Relaxed structures: In0.5Ga0.5P/In0.125Al0.5Ga0.375P on GaAs(001)

Each layer is strained to the substrate's lattice, and an alloy is one quasirandom cell.

Bulk In0.125Al0.5Ga0.375P, strained in its (001) plane (8 Al, 6 Ga, 2 In and 16 P atoms), relaxed in r2SCAN+rVV10:
32
Lattice="7.9917 0 0 0 7.9917 0 0 0 10.7141" pbc="T T T"
Al 3.999 0.002 0.673
Al 3.997 3.995 0.663
Al 7.989 3.994 0.67
In -0.001 7.99 0.673
P 1.986 3.995 1.986
P 6.004 3.998 1.986
P 5.899 0.002 2.093
P 2.097 7.99 2.095
Al 1.998 2.026 3.346
Al 1.998 5.964 3.349
Ga 5.994 2.031 3.351
Al 5.994 5.967 3.351
P 3.995 2.103 4.63
P 3.996 5.884 4.627
P 7.991 1.996 4.685
P 0 5.997 4.684
In 3.994 -0.001 6.029
Ga 7.989 0.003 6.037
Al 3.996 3.993 6.024
Ga 7.991 3.995 6.022
P 2.008 3.998 7.342
P 5.985 3.994 7.34
P 1.902 0.003 7.449
P 6.084 -0.001 7.445
Ga 1.994 2.031 8.702
Ga 5.998 2.028 8.702
Al 1.995 5.967 8.704
Ga 5.999 5.962 8.701
P 3.996 1.999 10.044
P 0 2.102 9.992
P 0.001 5.884 9.988
P 3.998 5.995 10.043

A superlattice of the two layers (14 Al, 19 Ga, 15 In and 48 P atoms), relaxed in r2SCAN:
96
Lattice="7.9917 0 0 0 7.9917 0 0 0 33.0656" pbc="T T T"
Ga 7.969 4.015 0.624
Ga 4.009 4.01 0.667
Ga 4.016 7.97 0.663
In 7.97 7.976 0.675
P 1.986 3.996 1.915
P 2.112 0.003 2.032
P 5.996 4.076 1.995
P 5.878 7.899 2.112
In 2.041 2.04 3.505
In 5.96 2.03 3.503
Ga 5.953 5.948 3.458
In 2.029 5.955 3.5
P 7.869 5.989 4.834
P 0.004 1.99 4.971
P 4.113 5.882 4.954
P 4.002 2.108 5.09
Ga 4.042 4.037 6.437
In 7.955 4.032 6.43
In 7.946 7.943 6.433
In 4.035 7.953 6.435
P 2.108 4.105 7.794
P 5.891 3.999 7.914
P 1.994 7.879 7.91
P 5.992 0.004 8.029
In 2.032 2.031 9.264
Ga 5.957 2.036 9.285
Ga 2.038 5.955 9.253
Ga 5.965 5.964 9.268
P 0.004 5.882 10.521
P 7.885 2.113 10.635
P 4.002 5.992 10.625
P 4.102 1.991 10.739
Ga 4.027 4.03 11.98
Ga 7.952 4.039 11.994
Ga 4.04 7.949 12.009
In 7.959 7.955 11.981
P 2.01 4.002 13.23
P 2.1 7.99 13.336
P 5.97 4.109 13.358
P 5.902 7.873 13.464
In 2.049 2.035 14.81
In 5.949 2.027 14.815
In 2.041 5.96 14.821
Ga 5.948 5.956 14.85
P 7.899 5.896 16.191
P 0.004 2.091 16.27
P 4.087 5.979 16.342
P 3.998 2.006 16.423
Al 7.974 4.011 17.616
In 7.976 7.969 17.646
Al 4.013 4.009 17.691
Al 4.014 7.976 17.684
P 1.967 4.02 18.956
P 6.024 4.005 18.989
P 2.086 7.975 19.071
P 5.907 7.991 19.103
Al 1.99 2.032 20.307
Ga 6.002 2.035 20.344
Al 1.99 5.965 20.343
Al 6.002 5.966 20.356
P 3.986 2.108 21.604
P 3.993 5.884 21.616
P 0.006 1.999 21.672
P 0.003 5.998 21.684
Ga 0 0.006 23.024
In 3.99 0.005 23.013
Ga 0.001 3.994 23.013
Al 3.993 3.992 23.01
P 2.007 3.999 24.332
P 5.985 3.994 24.326
P 1.898 0.004 24.439
P 6.088 0.003 24.43
Ga 1.99 2.033 25.689
Ga 6.003 2.029 25.691
Al 1.99 5.968 25.692
Ga 6.003 5.964 25.69
P 3.995 1.995 27.015
P 0.001 2.11 26.992
P 0.003 5.88 26.992
P 3.995 6.002 27.018
Al 3.994 3.994 28.329
In 0.004 0.003 28.384
Al 3.996 0.006 28.364
Al 0 3.992 28.404
P 2.029 3.988 29.691
P 5.963 3.995 29.675
P 2.106 0.008 29.802
P 5.89 0.006 29.784
Ga 5.952 2.033 31.046
Al 2.036 5.964 31.039
Al 5.956 5.966 31.031
Al 2.034 2.029 31.071
P 7.972 2.085 32.311
P 7.988 5.908 32.27
P 4.013 2.01 32.43
P 4 5.977 32.391
